Relaxed structures: Ni5AlSe2

One point defect at a time was put into a sheet of Ni5AlSe2: Ni-on-Al antisite; Se-on-Ni antisite (10-fold site). The perfect cell has 32 atoms. Its lattice was held, and the atoms relaxed.

A sheet of Ni5AlSe2, relaxed in r2SCAN:
32
Lattice="-7.0904 0 0 0 -7.0904 0 0 0 19.5933" pbc="T T F"
Se -3.545 -3.545 6.549
Se 0 -3.545 6.549
Se -3.545 0 6.549
Se 0 0 6.549
Ni -3.545 -5.318 8.032
Ni 0 -5.318 8.032
Ni -5.318 -3.545 8.032
Ni -1.773 -3.545 8.032
Ni -3.545 -1.773 8.032
Ni 0 -1.773 8.032
Ni -5.318 0 8.032
Ni -1.773 0 8.032
Al -5.318 -5.318 9.797
Al -1.773 -5.318 9.797
Ni -3.545 -3.545 9.797
Ni 0 -3.545 9.797
Al -5.318 -1.773 9.797
Al -1.773 -1.773 9.797
Ni -3.545 0 9.797
Ni 0 0 9.797
Ni -3.545 -5.318 11.561
Ni 0 -5.318 11.561
Ni -5.318 -3.545 11.561
Ni -1.773 -3.545 11.561
Ni -3.545 -1.773 11.561
Ni 0 -1.773 11.561
Ni -5.318 0 11.561
Ni -1.773 0 11.561
Se -3.545 -3.545 13.044
Se 0 -3.545 13.044
Se -3.545 0 13.044
Se 0 0 13.044

A sheet of Ni5AlSe2, relaxed in PBEsol:
32
Lattice="-7.0603 0 0 0 -7.0603 0 0 0 19.5933" pbc="T T F"
Se -3.53 -3.53 6.553
Se 0 -3.53 6.553
Se -3.53 0 6.553
Se 0 0 6.553
Ni -3.53 -5.295 8.029
Ni 0 -5.295 8.029
Ni -5.295 -3.53 8.029
Ni -1.765 -3.53 8.029
Ni -3.53 -1.765 8.029
Ni 0 -1.765 8.029
Ni -5.295 0 8.029
Ni -1.765 0 8.029
Al -5.295 -5.295 9.797
Al -1.765 -5.295 9.797
Ni -3.53 -3.53 9.797
Ni 0 -3.53 9.797
Al -5.295 -1.765 9.797
Al -1.765 -1.765 9.797
Ni -3.53 0 9.797
Ni 0 0 9.797
Ni -3.53 -5.295 11.564
Ni 0 -5.295 11.564
Ni -5.295 -3.53 11.564
Ni -1.765 -3.53 11.564
Ni -3.53 -1.765 11.564
Ni 0 -1.765 11.564
Ni -5.295 0 11.564
Ni -1.765 0 11.564
Se -3.53 -3.53 13.041
Se 0 -3.53 13.041
Se -3.53 0 13.041
Se 0 0 13.041

A neutral Ni-on-Al antisite in a sheet of Ni5AlSe2, 32-atom cell, spin-polarized, relaxed in r2SCAN:
32
Lattice="-7.0904 0 0 0 -7.0904 0 0 0 19.5933" pbc="T T F"
Se -3.544 -3.544 6.556
Se -0.001 -3.544 6.556
Se -3.544 -0.001 6.556
Se -0.001 -0.001 6.556
Ni -3.542 -5.318 8.037
Ni -0.003 -5.318 8.037
Ni -5.318 -3.542 8.037
Ni -5.318 -0.003 8.037
Ni -1.773 -3.528 8.053
Ni -3.528 -1.773 8.053
Ni -0.017 -1.773 8.053
Ni -1.773 -0.017 8.053
Al -5.318 -5.318 9.797
Al -1.773 -5.318 9.797
Ni -3.536 -3.536 9.797
Ni -0.009 -3.536 9.797
Al -5.318 -1.773 9.797
Ni -1.773 -1.773 9.797
Ni -3.536 -0.009 9.797
Ni -0.009 -0.009 9.797
Ni -1.773 -3.528 11.54
Ni -3.528 -1.773 11.54
Ni -0.017 -1.773 11.54
Ni -1.773 -0.017 11.54
Ni -3.542 -5.318 11.556
Ni -0.003 -5.318 11.556
Ni -5.318 -3.542 11.556
Ni -5.318 -0.003 11.556
Se -3.544 -3.544 13.038
Se -0.001 -3.544 13.038
Se -3.544 -0.001 13.038
Se -0.001 -0.001 13.038

A neutral Ni-on-Al antisite in a sheet of Ni5AlSe2, 32-atom cell, spin-polarized, relaxed in PBEsol (doubtful):
32
Lattice="-7.0603 0 0 0 -7.0603 0 0 0 19.5933" pbc="T T F"
Se -3.53 -3.53 6.566
Se 0 -3.53 6.566
Se -3.53 0 6.566
Se 0 0 6.566
Ni -3.524 -5.295 8.034
Ni -0.006 -5.295 8.034
Ni -5.295 -3.524 8.034
Ni -5.295 -0.006 8.034
Ni -1.765 -3.503 8.051
Ni -3.503 -1.765 8.051
Ni -0.027 -1.765 8.051
Ni -1.765 -0.027 8.051
Al -5.295 -5.295 9.797
Al -1.765 -5.295 9.797
Ni -3.517 -3.517 9.797
Ni -0.013 -3.517 9.797
Al -5.295 -1.765 9.797
Ni -1.765 -1.765 9.797
Ni -3.517 -0.013 9.797
Ni -0.013 -0.013 9.797
Ni -1.765 -3.503 11.543
Ni -3.503 -1.765 11.543
Ni -0.027 -1.765 11.543
Ni -1.765 -0.027 11.543
Ni -3.524 -5.295 11.559
Ni -0.006 -5.295 11.559
Ni -5.295 -3.524 11.559
Ni -5.295 -0.006 11.559
Se -3.53 -3.53 13.027
Se 0 -3.53 13.027
Se -3.53 0 13.027
Se 0 0 13.027

A neutral Se-on-Ni antisite (10-fold site) in a sheet of Ni5AlSe2, 32-atom cell, relaxed in r2SCAN:
32
Lattice="-7.0904 0 0 0 -7.0904 0 0 0 19.5933" pbc="T T F"
Se -6.557 0 6.274
Se -4.078 0 6.274
Se -3.537 -3.545 6.572
Se -0.008 -3.545 6.572
Ni -3.533 -5.374 7.975
Ni -0.012 -5.374 7.975
Ni -5.318 -3.545 8.04
Ni -1.773 -3.545 8.048
Ni -3.533 -1.717 7.975
Ni -0.012 -1.717 7.975
Se -1.773 0 8.057
Ni -5.318 0 8.2
Al -5.318 -5.306 9.803
Ni -7.079 -3.545 9.775
Ni -3.557 -3.545 9.775
Al -5.318 -1.784 9.803
Ni -3.469 0 9.816
Ni -0.076 0 9.816
Al -1.773 -5.211 9.926
Al -1.773 -1.879 9.926
Ni -5.318 0 11.513
Ni -7.071 -5.309 11.581
Ni -3.565 -5.309 11.581
Ni -5.318 -3.545 11.551
Ni -1.773 -3.545 11.649
Ni -7.071 -1.781 11.581
Ni -3.565 -1.781 11.581
Ni -1.773 0 11.622
Se -7.059 0 13.047
Se -3.577 0 13.047
Se -7.059 -3.545 13.082
Se -3.576 -3.545 13.082

A neutral Se-on-Ni antisite (10-fold site) in a sheet of Ni5AlSe2, 32-atom cell, relaxed in PBEsol:
32
Lattice="-7.0603 0 0 0 -7.0603 0 0 0 19.5933" pbc="T T F"
Se -6.555 0 6.306
Se -4.035 0 6.306
Se -3.524 -3.53 6.575
Se -0.006 -3.53 6.575
Ni -3.52 -5.351 7.972
Ni -0.01 -5.351 7.972
Ni -5.295 -3.53 8.035
Ni -1.765 -3.53 8.041
Ni -3.52 -1.709 7.972
Ni -0.01 -1.709 7.972
Se -1.765 0 8.03
Ni -5.295 0 8.205
Al -5.295 -5.284 9.805
Ni -7.048 -3.53 9.772
Ni -3.542 -3.53 9.772
Al -5.295 -1.777 9.805
Ni -3.448 0 9.815
Ni -0.082 0 9.815
Al -1.765 -5.193 9.921
Al -1.765 -1.867 9.921
Ni -5.295 0 11.516
Ni -7.042 -5.287 11.582
Ni -3.548 -5.287 11.582
Ni -5.295 -3.53 11.553
Ni -1.765 -3.53 11.648
Ni -7.042 -1.773 11.582
Ni -3.548 -1.773 11.582
Ni -1.765 0 11.627
Se -7.026 0 13.043
Se -3.565 0 13.043
Se -7.028 -3.53 13.075
Se -3.562 -3.53 13.075
